Relaxed structures: Fm-3m Ag(100) on I4/mmm Cs2HgO2(001)

9 cells of Ag(100) on 4 of Cs2HgO2(001), with [01-1] along [010]; the film is strained by +0.6% and +0.6% in the plane and −0.9% along its normal. The learned potential PET-MAD placed the film on the substrate, for up to three pairs of terminations. DFT then relaxed up to 6 Å on each side of the interface, with the rest of the substrate held and the rest of the film rigid, and the same atoms of each slab alone.

The interface (Ag54Cs24Hg12O24), relaxed in r2SCAN+rVV10:
114
Lattice="8.7154 0 0 0 8.7154 0 0 0 48" pbc="T T F"
Cs 2.184 2.185 7.442
Cs 6.542 2.185 7.442
Cs 2.184 6.543 7.442
Cs 6.542 6.543 7.442
O 0.009 0.009 8
O 4.367 0.009 8
O 0.009 4.367 8
O 4.367 4.367 8
Hg 0.004 0.004 9.965
Hg 4.362 0.004 9.965
Hg 0.004 4.362 9.965
Hg 4.362 4.362 9.965
O 0 0 11.933
O 4.358 0 11.933
O 0 4.358 11.933
O 4.358 4.358 11.933
Cs 2.179 2.179 12.347
Cs 6.537 2.179 12.347
Cs 2.179 6.537 12.347
Cs 6.537 6.537 12.347
Cs 0 0 14.842
Cs 4.358 0 14.842
Cs 0 4.358 14.842
Cs 4.358 4.358 14.842
O 2.179 2.179 15.256
O 6.537 2.179 15.256
O 2.179 6.537 15.256
O 6.537 6.537 15.256
Hg 2.179 2.179 17.239
Hg 6.537 2.179 17.239
Hg 2.179 6.537 17.239
Hg 6.537 6.537 17.239
O 2.179 2.179 19.223
O 6.537 2.179 19.223
O 2.179 6.537 19.223
O 6.537 6.537 19.223
Cs 0 0 19.636
Cs 4.358 0 19.636
Cs 0 4.358 19.636
Cs 4.358 4.358 19.636
Cs 2.179 2.179 22.132
Cs 6.537 2.179 22.132
Cs 2.179 6.537 22.132
Cs 6.537 6.537 22.132
O 4.358 0.002 22.547
O -0.001 4.359 22.541
O 4.36 4.355 22.546
O 0.002 8.713 22.544
Hg 4.357 0.007 24.516
Hg 8.71 0.005 24.513
Hg 4.357 4.358 24.515
Hg 8.711 4.36 24.51
O 4.354 0.009 26.477
O 8.704 0.013 26.473
O 4.352 4.365 26.475
O 8.71 4.363 26.469
Cs 2.17 2.183 27.027
Cs 6.529 2.175 27.029
Cs 2.174 6.54 27.016
Cs 6.524 6.54 27.026
Ag 4.777 0.503 30.436
Ag 1.874 0.503 30.488
Ag 7.698 0.504 30.459
Ag 1.874 3.426 30.504
Ag 4.777 3.425 30.453
Ag 7.697 3.426 30.474
Ag 1.874 6.319 30.534
Ag 4.776 6.318 30.488
Ag 7.698 6.318 30.507
Ag 3.34 1.96 32.447
Ag 6.231 1.96 32.431
Ag 0.419 1.96 32.459
Ag 0.419 4.862 32.484
Ag 3.339 4.861 32.474
Ag 6.231 4.861 32.459
Ag 0.419 7.782 32.477
Ag 3.339 7.782 32.467
Ag 6.231 7.782 32.451
Ag 1.88 0.514 34.486
Ag 4.786 0.514 34.485
Ag 7.682 0.515 34.485
Ag 1.88 3.41 34.486
Ag 4.786 3.409 34.484
Ag 7.682 3.41 34.485
Ag 1.879 6.322 34.487
Ag 4.786 6.322 34.486
Ag 7.682 6.323 34.486
Ag 0.424 1.962 36.535
Ag 3.329 1.962 36.535
Ag 6.234 1.962 36.535
Ag 0.424 4.867 36.535
Ag 3.329 4.867 36.535
Ag 6.234 4.867 36.535
Ag 0.424 7.773 36.535
Ag 3.329 7.773 36.535
Ag 6.234 7.773 36.535
Ag 1.873 0.507 38.566
Ag 4.779 0.507 38.566
Ag 7.684 0.507 38.566
Ag 1.873 3.413 38.566
Ag 4.779 3.413 38.566
Ag 7.684 3.413 38.566
Ag 1.873 6.318 38.566
Ag 4.779 6.318 38.566
Ag 7.684 6.318 38.566
Ag 0.42 1.962 40.554
Ag 3.325 1.962 40.554
Ag 6.23 1.962 40.554
Ag 0.42 4.867 40.554
Ag 3.325 4.867 40.554
Ag 6.23 4.867 40.554
Ag 0.42 7.772 40.554
Ag 3.325 7.772 40.554
Ag 6.23 7.772 40.554

The strained slab of Fm-3m Ag(100) alone (Ag54), relaxed in r2SCAN+rVV10:
54
Lattice="8.7154 0 0 0 8.7154 0 0 0 24" pbc="T T F"
Ag 1.877 0.51 6.973
Ag 4.782 0.51 6.973
Ag 7.688 0.51 6.973
Ag 1.877 3.416 6.973
Ag 4.782 3.416 6.973
Ag 7.688 3.416 6.973
Ag 1.877 6.321 6.973
Ag 4.782 6.321 6.973
Ag 7.688 6.321 6.973
Ag 0.425 1.963 8.945
Ag 3.33 1.963 8.945
Ag 6.235 1.963 8.945
Ag 0.425 4.868 8.945
Ag 3.33 4.868 8.945
Ag 6.235 4.868 8.945
Ag 0.425 7.773 8.945
Ag 3.33 7.773 8.945
Ag 6.235 7.773 8.945
Ag 1.878 0.51 10.966
Ag 4.783 0.51 10.966
Ag 7.689 0.51 10.966
Ag 1.878 3.415 10.966
Ag 4.783 3.415 10.966
Ag 7.689 3.415 10.966
Ag 1.878 6.32 10.966
Ag 4.783 6.32 10.966
Ag 7.689 6.32 10.966
Ag 0.426 1.962 13.01
Ag 3.332 1.962 13.01
Ag 6.237 1.962 13.01
Ag 0.426 4.867 13.01
Ag 3.332 4.867 13.01
Ag 6.237 4.867 13.01
Ag 0.426 7.773 13.01
Ag 3.332 7.773 13.01
Ag 6.237 7.773 13.01
Ag 1.876 0.507 15.041
Ag 4.781 0.507 15.041
Ag 7.686 0.507 15.041
Ag 1.876 3.413 15.041
Ag 4.781 3.413 15.041
Ag 7.686 3.413 15.041
Ag 1.876 6.318 15.041
Ag 4.781 6.318 15.041
Ag 7.686 6.318 15.041
Ag 0.422 1.962 17.029
Ag 3.327 1.962 17.029
Ag 6.232 1.962 17.029
Ag 0.422 4.867 17.029
Ag 3.327 4.867 17.029
Ag 6.232 4.867 17.029
Ag 0.422 7.772 17.029
Ag 3.327 7.772 17.029
Ag 6.232 7.772 17.029
